Relaxed structures from a DFT study of these cases:
- Au (Fm-3m)
- pseudomorphic Au on monolayer MoS2

They can include metastable forms and reference structures, such as a clean host or a free molecule. Learned potentials proposed many of the starting structures, and made any amorphous part.

Whole layers (AuMoS2), relaxed in r2SCAN+rVV10:
4
Lattice="3.1724 0 0 1.5862 2.7474 0 0 0 25.1" pbc="T T F"
S 1.586 0.916 1.685
Mo 0 0 3.241
S 1.586 0.916 4.801
Au 3.172 1.832 7.651

Whole layers (AuMoS2), relaxed in r2SCAN+rVV10:
4
Lattice="3.1724 0 0 1.5862 2.7474 0 0 0 25.1" pbc="T T F"
S 1.586 0.916 1.667
Mo 0 0 3.223
S 1.586 0.916 4.782
Au 0 0 7.706

Whole layers (AuMoS2), relaxed in r2SCAN+rVV10:
4
Lattice="3.1724 0 0 1.5862 2.7474 0 0 0 25.1" pbc="T T F"
S 1.586 0.916 1.936
Mo 0 0 3.493
S 1.586 0.916 5.053
Au 1.586 0.916 7.735

Whole layers (AuMoS2), relaxed in r2SCAN+rVV10:
4
Lattice="3.1724 0 0 1.5862 2.7474 0 0 0 25.1" pbc="T T F"
S 1.672 0.966 1.746
Mo 0.086 0.05 3.303
S 1.671 0.965 4.862
Au 3.709 2.142 7.705

Whole layers (AuMoS2), relaxed in PBEsol:
4
Lattice="3.1408 0 0 1.5704 2.72 0 0 0 24.85" pbc="T T F"
S 1.57 0.907 1.915
Mo 0 0 3.475
S 1.57 0.907 5.04
Au 1.57 0.907 7.624

Whole layers (AuMoS2), relaxed in rev-vdW-DF2:
4
Lattice="3.1701 0 0 1.585 2.7454 0 0 0 25.0817" pbc="T T F"
S 1.585 0.915 1.906
Mo 0 0 3.475
S 1.585 0.915 5.047
Au 1.585 0.915 7.789

Whole layers (Au2MoS2), relaxed in r2SCAN+rVV10:
5
Lattice="3.1724 0 0 1.5862 2.7474 0 0 0 25.1" pbc="T T F"
S 1.856 0.517 1.963
Mo 1.856 2.349 3.521
S 1.856 0.517 5.085
Au 1.847 0.524 7.493
Au 1.847 2.356 9.581

Whole layers (Au2MoS2), relaxed in r2SCAN+rVV10:
5
Lattice="3.1724 0 0 1.5862 2.7474 0 0 0 25.1" pbc="T T F"
S 1.586 0.916 1.68
Mo 0 0 3.236
S 1.586 0.916 4.798
Au 0 0 7.696
Au 1.586 0.916 9.812

Whole layers (Au2MoS2), relaxed in r2SCAN+rVV10:
5
Lattice="3.1724 0 0 1.5862 2.7474 0 0 0 25.1" pbc="T T F"
S 1.586 0.916 1.658
Mo 0 0 3.214
S 1.586 0.916 4.775
Au 0 0 7.728
Au 3.172 1.832 9.849

Whole layers (Au2MoS2), relaxed in r2SCAN+rVV10:
5
Lattice="3.1724 0 0 1.5862 2.7474 0 0 0 25.1" pbc="T T F"
S 1.107 0.639 1.916
Mo 4.279 2.471 3.474
S 1.107 0.639 5.039
Au 1.115 0.644 7.444
Au 2.703 1.56 9.53

Whole layers (Au2MoS2), relaxed in PBEsol:
5
Lattice="3.1408 0 0 1.5704 2.72 0 0 0 24.85" pbc="T T F"
S 1.57 0.907 2.005
Mo 0 0 3.567
S 1.57 0.907 5.134
Au 1.57 0.907 7.522
Au 3.141 1.813 9.62

Whole layers (Au2MoS2), relaxed in rev-vdW-DF2:
5
Lattice="3.1701 0 0 1.585 2.7454 0 0 0 25.0817" pbc="T T F"
S 1.586 0.916 2.006
Mo 0.001 0.001 3.577
S 1.586 0.916 5.153
Au 1.583 0.914 7.612
Au 3.168 1.829 9.751

Whole layers (Au3MoS2), relaxed in r2SCAN+rVV10:
6
Lattice="3.1724 0 0 1.5862 2.7474 0 0 0 25.1" pbc="T T F"
S 1.586 0.916 2.046
Mo 0 0 3.603
S 1.586 0.916 5.164
Au 1.586 0.916 7.587
Au 3.172 1.832 9.692
Au 1.586 0.916 11.807

Whole layers (Au3MoS2), relaxed in r2SCAN+rVV10:
6
Lattice="3.1724 0 0 1.5862 2.7474 0 0 0 25.1" pbc="T T F"
S 1.586 0.916 1.779
Mo 0 0 3.336
S 1.586 0.916 4.899
Au 0 0 7.641
Au 1.586 0.916 9.72
Au 3.172 1.832 11.801

Whole layers (Au3MoS2), relaxed in r2SCAN+rVV10:
6
Lattice="3.1724 0 0 1.5862 2.7474 0 0 0 25.1" pbc="T T F"
S 1.586 0.916 1.764
Mo 0 0 3.32
S 1.586 0.916 4.883
Au 0 0 7.637
Au 1.586 0.916 9.736
Au 0 0 11.836

Whole layers (Au3MoS2), relaxed in r2SCAN+rVV10:
6
Lattice="3.1724 0 0 1.5862 2.7474 0 0 0 25.1" pbc="T T F"
S 0.925 0.534 1.964
Mo 4.097 2.365 3.52
S 0.925 0.534 5.082
Au 0.926 0.534 7.506
Au 2.512 1.45 9.595
Au 4.099 2.366 11.688

Whole layers (Au3MoS2), relaxed in r2SCAN+rVV10:
6
Lattice="3.1724 0 0 1.5862 2.7474 0 0 0 25.1" pbc="T T F"
S 1.586 0.916 1.753
Mo 0 0 3.309
S 1.586 0.916 4.872
Au 0 0 7.657
Au 3.172 1.832 9.76
Au 0 0 11.861

Whole layers (Au3MoS2), relaxed in r2SCAN+rVV10:
6
Lattice="3.1724 0 0 1.5862 2.7474 0 0 0 25.1" pbc="T T F"
S 1.586 1.827 1.939
Mo 3.172 0.911 3.496
S 1.586 1.828 5.057
Au 1.586 1.836 7.481
Au 3.172 0.92 9.571
Au 1.586 0.004 11.667

Whole layers (Au3MoS2), relaxed in r2SCAN+rVV10:
6
Lattice="3.1724 0 0 1.5862 2.7474 0 0 0 25.1" pbc="T T F"
S 1.988 1.147 1.903
Mo 0.401 0.232 3.458
S 1.982 1.144 5.027
Au 4.096 2.365 7.589
Au 2.508 1.448 9.668
Au 0.922 0.532 11.747

Whole layers (Au3MoS2), relaxed in PBEsol:
6
Lattice="3.1408 0 0 1.5704 2.72 0 0 0 24.85" pbc="T T F"
S 1.57 1.812 1.888
Mo 3.141 0.905 3.448
S 1.57 1.812 5.012
Au 1.57 1.815 7.409
Au 3.141 0.909 9.51
Au 1.57 0.002 11.609

Whole layers (Au3MoS2), relaxed in rev-vdW-DF2:
6
Lattice="3.1701 0 0 1.585 2.7454 0 0 0 25.0817" pbc="T T F"
S 1.585 1.832 1.889
Mo 3.17 0.917 3.459
S 1.585 1.832 5.032
Au 1.585 1.829 7.484
Au 3.17 0.913 9.613
Au 3.17 2.744 11.746
